Relaxed crystal structures

KTlLa2Se4 (R-3m), relaxed in r2SCAN+rVV10:
{"group": "R-3m", "cell": {"a": 4.402, "c": 45.397}, "sites": [["Tl", "3a", 0, 0, 0], ["K", "3b", 0, 0, 0.5], ["La", "6c", 0, 0, 0.2499], ["Se", "6c", 0, 0, 0.381], ["Se", "6c", 0, 0, 0.1194]]}

KTlLa2Se4 (P2/m), relaxed in r2SCAN+rVV10:
{"group": "P2/m", "cell": {"a": 7.62, "b": 4.403, "c": 7.987, "beta": 108.57}, "sites": [["Tl", "1a", 0, 0, 0], ["K", "1e", 0.5, 0.5, 0], ["La", "1f", 0, 0.5, 0.5], ["La", "1g", 0.5, 0, 0.5], ["Se", "2m", 0.2386, 0, 0.7154], ["Se", "2n", 0.7383, 0.5, 0.7152]]}

K3TlLa4Se8 (R-3m), relaxed in r2SCAN+rVV10:
{"group": "R-3m", "cell": {"a": 8.816, "c": 22.666}, "sites": [["Tl", "3a", 0, 0, 0], ["K", "9e", 0.5, 0, 0], ["La", "3b", 0, 0, 0.5], ["La", "9d", 0.5, 0, 0.5], ["Se", "6c", 0, 0, 0.2386], ["Se", "18h", 0.4999, 0.5001, 0.2385]]}

K3La4InSe8 (R-3m), relaxed in r2SCAN+rVV10:
{"group": "R-3m", "cell": {"a": 8.801, "c": 22.666}, "sites": [["In", "3a", 0, 0, 0], ["K", "9e", 0.5, 0, 0], ["La", "3b", 0, 0, 0.5], ["La", "9d", 0.5, 0, 0.5], ["Se", "6c", 0, 0, 0.2387], ["Se", "18h", 0.5005, 0.4995, 0.2388]]}

RbTlLaYSe4 (P2/m), relaxed in r2SCAN+rVV10:
{"group": "P2/m", "cell": {"a": 7.416, "b": 4.284, "c": 8.166, "beta": 107.61}, "sites": [["Tl", "1a", 0, 0, 0], ["Rb", "1e", 0.5, 0.5, 0], ["Y", "1f", 0, 0.5, 0.5], ["La", "1g", 0.5, 0, 0.5], ["Se", "2m", 0.2224, 0, 0.7026], ["Se", "2n", 0.7493, 0.5, 0.7095]]}

Na3TlLa4Se8 (R-3m), relaxed in r2SCAN:
{"group": "R-3m", "cell": {"a": 8.793, "c": 21.419}, "sites": [["Tl", "3a", 0, 0, 0], ["Na", "9e", 0.5, 0, 0], ["La", "3b", 0, 0, 0.5], ["La", "9d", 0.5, 0, 0.5], ["Se", "6c", 0, 0, 0.2449], ["Se", "18h", 0.498, 0.502, 0.243]]}

Na3TlLa3YSe8 (R-3m), relaxed in r2SCAN+rVV10:
{"group": "R-3m", "cell": {"a": 8.632, "c": 21.08}, "sites": [["Tl", "3a", 0, 0, 0], ["Na", "9e", 0.5, 0, 0], ["Y", "3b", 0, 0, 0.5], ["La", "9d", 0.5, 0, 0.5], ["Se", "6c", 0, 0, 0.2465], ["Se", "18h", 0.4924, 0.5076, 0.2432]]}

Na3TlLa3YSe8 (R-3m), relaxed in r2SCAN:
{"group": "R-3m", "cell": {"a": 8.671, "c": 21.31}, "sites": [["Tl", "3a", 0, 0, 0], ["Na", "9e", 0.5, 0, 0], ["Y", "3b", 0, 0, 0.5], ["La", "9d", 0.5, 0, 0.5], ["Se", "6c", 0, 0, 0.2457], ["Se", "18h", 0.4925, 0.5075, 0.2424]]}

Na3TlLa4Se8 (R-3m), relaxed in r2SCAN+rVV10:
{"group": "R-3m", "cell": {"a": 8.752, "c": 21.182}, "sites": [["Tl", "3a", 0, 0, 0], ["Na", "9e", 0.5, 0, 0], ["La", "3b", 0, 0, 0.5], ["La", "9d", 0.5, 0, 0.5], ["Se", "6c", 0, 0, 0.2458], ["Se", "18h", 0.4979, 0.5021, 0.2438]]}
